Relaxed structures from a DFT study of interstitial F in amorphous In-Ga-Zn oxide (In:Ga:Zn = 5:1:6)

They can include metastable forms and reference structures, such as a clean host or a free molecule. Learned potentials proposed many of the starting structures, and made any amorphous part.

A periodic cell (FGa6In30O90Zn36, charge -1), relaxed in r2SCAN:
163
Lattice="12.7649 0 0 0 12.7649 0 0 0 12.7649" pbc="T T T"
O 3.268 0.922 0.119
Zn 3.2 6.664 0.104
O 2.93 4.391 0.256
Zn 7.143 8.385 0.391
O 8.513 6.941 0.536
Zn 10.231 7.891 0.517
O 7.283 10.453 0.489
Ga 1.663 12.664 0.495
O 9.396 12.653 0.457
O 5.625 2.938 0.677
Zn 5.877 4.879 0.667
O 5.09 6.648 0.733
Zn 3.649 2.706 0.818
O 12.714 4.954 0.799
O 11.19 2.091 0.877
Zn 9.104 2.317 0.851
O 9.541 4.327 1
Ga 11.323 3.914 1.339
O 12.573 12.423 1.378
O 10.069 9.659 1.648
O 2.074 6.761 1.685
O 5.497 0.09 1.758
Zn 1.784 4.717 1.781
In 0.07 7.183 1.834
O 4.116 9.728 1.768
O 0.424 9.345 1.884
Zn 6.397 1.964 2.133
In 5.938 10.68 2.239
O 2.291 12.185 2.183
O 10.809 6.729 2.276
O 6.722 8.593 2.335
In 8.844 5.868 2.377
Ga 5.689 7.076 2.43
Zn 8.881 12.474 2.442
O 8.293 1.593 2.457
O 6.773 5.5 2.498
In 12.056 1.22 2.72
O 3.123 2.455 2.713
In 11.798 10.708 2.838
Zn 8.587 9.263 2.973
In 3.784 0.473 3.053
O 11.719 3.339 3.089
In 2.567 10.286 3.058
O 7.76 11.076 3.351
O 10.661 12.499 3.39
Zn 2.734 6.814 3.523
O 2.071 4.93 3.74
O 6.264 2.862 3.916
O 8.917 4.26 3.917
O 4.663 6.856 3.879
O 8.761 7.577 4.012
O 4.312 11.295 4.04
O 0.262 7.22 4.077
O 0.789 10.724 4.171
Zn 8.23 2.39 4.311
Zn 6.894 4.77 4.314
In 10.874 7.415 4.308
O 2.629 8.622 4.418
O 11.127 9.5 4.42
Ga 10.617 3.867 4.47
O 0.293 1.082 4.55
In 2.897 3.166 4.695
O 3.801 1.148 5.043
Zn 0.722 8.905 4.99
F 8.621 0.519 5.05
Zn 0.637 5.404 5.084
O 11.371 5.392 5.069
Zn 10.555 0.374 5.297
Zn 7.588 11.447 5.298
In 4.432 8.297 5.418
Zn 0.614 12.149 5.436
In 5.708 1.878 5.698
O 10.595 2.443 5.675
O 1.264 3.583 5.943
Zn 12.641 2.217 6.022
O 7.115 5.788 5.95
O 6.337 8.912 5.952
In 8.183 7.987 6.129
In 4.194 11.964 6.08
O 6.237 12.606 6.106
O 7.584 2.7 6.346
O 4.422 3.471 6.32
O 8.768 10.323 6.328
O 10.298 7.802 6.439
O 11.61 11.996 6.387
In 10.902 9.946 6.477
Zn 5.287 5.28 6.557
O 3.932 6.625 6.556
O 2.075 11.963 6.686
Zn 11.153 6.101 6.906
O 0.294 9.189 6.925
O 4.024 9.92 6.931
O 0.316 5.866 7.181
Zn 7.85 4.487 7.364
Zn 10.437 3.229 7.641
O 9.739 5.104 7.646
In 2.077 10.037 7.825
O 4.146 0.573 7.933
O 12.223 2.649 7.931
In 7.968 1.463 8.005
In 1.075 4.039 8.046
In 5.866 9.383 7.98
Zn 0.284 7.555 8.116
O 9.343 12.75 8.077
Ga 2.262 0.213 8.308
O 6.047 4.589 8.301
O 7.939 8.803 8.39
Zn 11.285 12.376 8.364
In 4.28 2.815 8.488
In 3.569 6.617 8.575
O 10.672 10.373 8.609
In 8.543 10.876 8.579
O 2.079 2.024 8.714
O 2.948 4.64 8.682
O 2.102 8.081 8.726
O 8.998 3.002 8.888
O 5.304 7.715 9.03
O 6.354 11.101 9.028
O 0.3 12.67 9.015
O 6.256 1.788 9.102
O 2.628 11.399 9.307
Zn 5.447 12.761 9.299
Zn 10.034 5.875 9.415
O 11.638 7.127 9.505
In 0.233 1.831 9.99
In 6.287 5.729 9.987
O 8.292 6.301 10.137
Zn 8.137 8.214 10.228
In 11.216 9.137 10.177
O 0.669 3.912 10.317
O 0.462 9.558 10.511
O 11.041 1.418 10.632
Zn 9.847 2.916 10.633
O 4.317 3.047 10.579
Zn 1.145 11.566 10.556
O 4.302 6.034 10.66
Zn 1.727 8.109 10.666
O 8.381 11.372 10.754
In 2.762 4.445 10.902
Zn 4.833 7.987 10.994
O 10.503 4.816 11.059
In 6.274 2.671 11.281
O 1.61 6.284 11.273
O 6.574 8.631 11.33
Zn 6.529 10.666 11.281
In 12.431 5.634 11.436
O 9.601 8.768 11.421
O 6.146 0.579 11.501
Zn 8.155 0.319 11.624
O 0.718 0.573 11.729
O 6.889 4.674 11.727
O 8.384 2.233 11.793
O 3.211 8.401 11.849
O 11.328 10.939 11.87
O 4.765 11.164 11.893
Zn 8.758 5.393 12.014
In 11.413 0.306 12.38
O 1.789 10.987 12.422
O 12.078 7.67 12.59
In 9.312 10.601 12.589
Ga 4.859 0.026 12.693
In 0.104 9.759 12.663
Zn 3.487 10.052 12.751

A periodic cell (FGa6In30O90Zn36, charge -1), relaxed in HSE06:
163
Lattice="12.7649 0 0 0 12.7649 0 0 0 12.7649" pbc="T T T"
O 3.259 0.934 0.14
Zn 3.191 6.667 0.115
O 2.914 4.395 0.253
Zn 7.153 8.395 0.393
O 9.423 12.645 0.446
O 8.522 6.946 0.538
Zn 10.236 7.902 0.508
O 7.305 10.461 0.506
Ga 1.663 12.657 0.488
O 5.61 2.962 0.714
Zn 5.883 4.893 0.676
Zn 3.642 2.721 0.84
O 12.71 4.94 0.811
O 5.078 6.649 0.752
O 11.185 2.096 0.877
Zn 9.106 2.331 0.85
O 9.55 4.34 1.008
Ga 11.32 3.909 1.351
O 12.602 12.469 1.361
O 10.059 9.663 1.636
O 2.047 6.761 1.684
O 5.47 0.094 1.8
Zn 1.78 4.723 1.795
In 0.055 7.197 1.83
O 4.12 9.763 1.771
O 0.363 9.343 1.856
Zn 6.393 1.949 2.141
In 5.943 10.69 2.224
O 2.303 12.183 2.176
O 10.806 6.731 2.285
O 6.711 8.6 2.329
O 8.292 1.587 2.447
In 8.851 5.876 2.374
Ga 5.692 7.082 2.438
Zn 8.877 12.467 2.421
O 6.789 5.522 2.504
In 12.034 1.214 2.698
O 3.088 2.47 2.732
In 11.79 10.692 2.831
Zn 8.57 9.271 2.949
In 3.76 0.492 3.052
O 11.714 3.324 3.092
In 2.602 10.311 3.083
O 7.74 11.082 3.347
O 10.663 12.467 3.342
Zn 2.721 6.836 3.514
O 2.085 4.942 3.76
O 6.275 2.838 3.935
O 8.925 4.248 3.901
O 4.65 6.877 3.871
O 8.773 7.6 4.014
O 4.293 11.315 4.047
O 0.262 7.222 4.061
O 0.794 10.729 4.131
Zn 8.235 2.372 4.315
Zn 6.909 4.749 4.301
In 10.878 7.419 4.303
O 2.637 8.641 4.424
O 11.172 9.49 4.433
Ga 10.62 3.878 4.467
O 0.127 1.029 4.588
In 2.925 3.192 4.707
O 3.805 1.165 5.024
Zn 0.71 8.917 4.966
F 8.671 0.51 5.051
Zn 0.641 5.411 5.091
O 11.37 5.402 5.06
Zn 10.632 0.392 5.242
Zn 7.601 11.473 5.296
In 4.42 8.273 5.432
Zn 0.587 12.105 5.442
In 5.706 1.867 5.711
O 10.593 2.474 5.683
O 1.286 3.568 5.944
O 7.101 5.747 5.938
Zn 12.639 2.249 6.029
O 6.324 8.855 5.972
In 8.209 8.052 6.108
In 4.174 11.966 6.053
O 6.215 12.599 6.101
O 4.426 3.454 6.335
O 8.76 10.298 6.308
O 7.576 2.662 6.372
O 10.3 7.807 6.425
O 11.582 11.965 6.389
In 10.894 9.938 6.479
Zn 5.293 5.266 6.577
O 3.941 6.616 6.58
O 2.07 11.953 6.667
Zn 11.147 6.102 6.903
O 0.321 9.198 6.915
O 4.036 9.921 6.926
O 0.32 5.853 7.172
Zn 7.856 4.483 7.338
Zn 10.445 3.24 7.637
O 9.741 5.107 7.657
In 2.098 10.028 7.809
O 4.108 0.593 7.859
O 12.239 2.68 7.944
In 7.976 1.476 8.048
In 1.089 4.041 8.047
In 5.874 9.345 7.976
Zn 0.307 7.555 8.089
O 9.309 12.736 8.118
Ga 2.229 0.212 8.282
O 6.059 4.559 8.316
O 7.948 8.816 8.4
Zn 11.273 12.357 8.354
In 4.274 2.807 8.501
In 3.574 6.614 8.589
O 10.662 10.362 8.604
In 8.54 10.867 8.607
O 2.089 2.019 8.718
O 2.95 4.641 8.688
O 2.117 8.08 8.726
O 9.02 2.997 8.895
O 5.309 7.7 9.037
O 6.349 11.065 9.004
O 0.296 12.689 8.989
O 6.239 1.713 9.122
Zn 5.436 12.7 9.091
O 2.613 11.403 9.276
Zn 10.027 5.888 9.425
O 11.617 7.154 9.434
In 0.25 1.831 9.988
In 6.286 5.691 9.991
In 11.216 9.116 10.148
O 8.274 6.299 10.15
Zn 8.118 8.211 10.241
O 0.695 3.898 10.332
O 0.445 9.548 10.517
Zn 1.147 11.567 10.548
O 11.076 1.438 10.649
Zn 9.866 2.92 10.64
O 4.337 3.065 10.575
O 4.312 6.025 10.654
Zn 1.728 8.106 10.666
O 8.36 11.376 10.762
In 2.771 4.446 10.905
Zn 4.841 7.971 10.999
O 10.524 4.838 11.063
In 6.266 2.659 11.325
O 1.602 6.275 11.257
O 6.566 8.653 11.343
Zn 6.523 10.688 11.312
O 9.615 8.784 11.405
In 12.453 5.595 11.47
Zn 8.162 0.329 11.668
O 0.734 0.555 11.701
O 6.205 0.624 11.668
O 6.884 4.662 11.732
O 8.402 2.259 11.791
O 3.215 8.396 11.849
O 11.334 10.957 11.877
O 4.764 11.192 11.914
Zn 8.756 5.395 12.017
In 11.433 0.313 12.374
O 1.776 10.976 12.425
O 12.079 7.65 12.584
In 0.087 9.759 12.645
In 9.324 10.608 12.57
Ga 4.85 0.042 12.727
Zn 3.485 10.055 12.744

A periodic cell (Ga6In30O90Zn36), relaxed in r2SCAN:
162
Lattice="12.7649 0 0 0 12.7649 0 0 0 12.7649" pbc="T T T"
Ga 4.97 12.744 0.02
O 3.385 0.911 0.183
Zn 3.229 6.644 0.154
Ga 1.801 -0.001 0.274
O 2.986 4.434 0.273
O 9.462 0.016 0.38
Zn 7.236 8.339 0.37
O 7.341 10.457 0.405
O 8.576 6.83 0.513
Zn 10.265 7.845 0.516
O 5.62 2.96 0.745
Zn 5.887 4.88 0.666
Zn 8.839 2.369 0.776
Zn 3.683 2.748 0.846
O 5.129 6.657 0.758
O 0.012 4.877 0.926
O 12.034 1.907 0.958
O 9.766 4.083 1.025
Ga 11.518 3.631 1.444
O 10.063 9.535 1.627
O 2.127 6.711 1.75
O 4.085 9.934 1.762
O 5.304 0.017 1.917
Zn 1.859 4.578 1.867
In 0.111 7.041 1.869
O 0.532 9.29 1.902
In 6.061 10.665 2.12
O 1.467 12.648 2.085
Zn 6.265 1.826 2.178
O 8.17 1.522 2.283
In 8.954 5.67 2.314
O 10.836 6.686 2.263
O 6.775 8.577 2.286
Ga 5.818 7.02 2.44
O 6.86 5.424 2.462
O 2.822 2.516 2.642
O 11.108 12.36 2.706
Zn 9.115 12.582 2.675
In 12.556 1.104 2.863
In 11.708 10.414 2.884
In 3.378 0.469 2.966
In 2.384 10.084 2.991
Zn 8.653 9.196 3.087
O 11.76 3.14 3.231
O 7.81 11.007 3.287
Zn 2.873 6.694 3.543
O 2.084 4.918 3.834
O 6.279 2.782 3.933
O 8.938 4.082 3.905
O 4.787 6.808 3.892
O 8.717 7.336 3.949
O 3.65 11.413 3.993
O 0.19 7.228 4.117
Zn 8.239 2.194 4.213
O 0.654 10.535 4.215
Zn 6.941 4.621 4.253
In 10.831 7.325 4.3
O 2.673 8.502 4.416
O 10.656 9.452 4.366
Ga 10.62 3.729 4.547
O 8.844 0.437 4.645
O 0.617 1.048 4.751
In 2.802 3.097 4.758
O 3.774 1.202 4.908
O 11.338 5.32 5.065
Zn 0.605 5.37 5.107
Zn 0.838 8.752 5.133
Zn 7.685 11.641 5.182
In 4.482 8.219 5.445
Zn 0.535 12.01 5.456
In 5.682 1.809 5.694
O 10.652 2.442 5.887
O 7.11 5.577 5.947
O 6.096 12.506 5.929
Zn 10.105 0.396 6.013
O 1.202 3.582 6.004
In 8.118 7.488 6.02
O 6.445 8.679 5.961
In 4.055 11.965 5.956
Zn 12.638 2.141 6.128
O 4.387 3.394 6.364
O 10.202 7.747 6.416
In 10.732 9.907 6.445
O 11.557 11.929 6.365
O 7.522 2.541 6.476
O 8.743 10.654 6.458
Zn 5.255 5.158 6.565
O 3.947 6.551 6.557
O 2.019 11.878 6.721
Zn 11.159 6.077 6.898
O 4.117 9.89 6.875
O 0.309 9.181 6.952
O 0.312 5.883 7.173
Zn 7.838 4.332 7.431
O 9.698 5.144 7.635
Zn 10.445 3.273 7.719
O 4.087 0.598 7.769
In 2.176 10.002 7.828
In 6.03 9.334 7.923
O 9.477 0.151 8.013
O 12.235 2.687 8.055
In 1.072 4.078 8.077
Zn 0.309 7.565 8.108
In 7.933 1.483 8.23
Ga 2.233 0.201 8.289
O 6.021 4.508 8.341
Zn 11.412 12.255 8.351
In 4.256 2.799 8.517
O 8.055 8.864 8.451
In 3.616 6.612 8.579
O 10.714 10.382 8.618
In 8.592 10.955 8.583
O 2.098 2.007 8.745
O 2.943 4.649 8.712
O 2.137 8.073 8.744
O 8.95 3.105 8.934
O 5.366 7.702 9.008
O 6.372 11.061 9.046
Zn 5.311 12.587 9.002
O 0.353 12.671 9.026
O 6.166 1.591 9.248
O 2.697 11.409 9.312
Zn 10.051 5.933 9.386
O 11.639 7.152 9.432
In 0.25 1.857 9.982
In 6.306 5.73 9.97
O 8.3 6.337 10.114
In 11.222 9.081 10.132
Zn 8.187 8.262 10.257
O 0.704 3.912 10.394
O 0.458 9.557 10.539
Zn 1.169 11.505 10.531
O 4.3 3.025 10.611
Zn 9.899 3.033 10.644
O 11.079 1.536 10.686
O 4.324 6.043 10.651
Zn 1.745 8.075 10.674
O 8.482 11.426 10.714
In 2.788 4.465 10.926
Zn 4.87 7.976 10.992
O 10.527 4.899 11.056
Zn 6.61 10.684 11.223
In 6.241 2.651 11.332
O 1.617 6.283 11.327
O 6.604 8.625 11.344
O 9.671 8.833 11.467
Zn 8.247 0.368 11.598
In 12.478 5.546 11.569
O 0.705 0.484 11.667
O 8.408 2.324 11.679
O 6.887 4.672 11.719
O 4.832 11.212 11.825
O 6.357 0.664 11.903
Zn 8.746 5.421 11.911
O 3.235 8.386 11.861
O 11.474 11.046 12.192
In 11.4 0.407 12.397
O 1.857 10.988 12.48
O 12.141 7.617 12.637
In 0.192 9.675 12.671
Zn 3.591 10.055 12.673
In 9.392 10.677 12.659
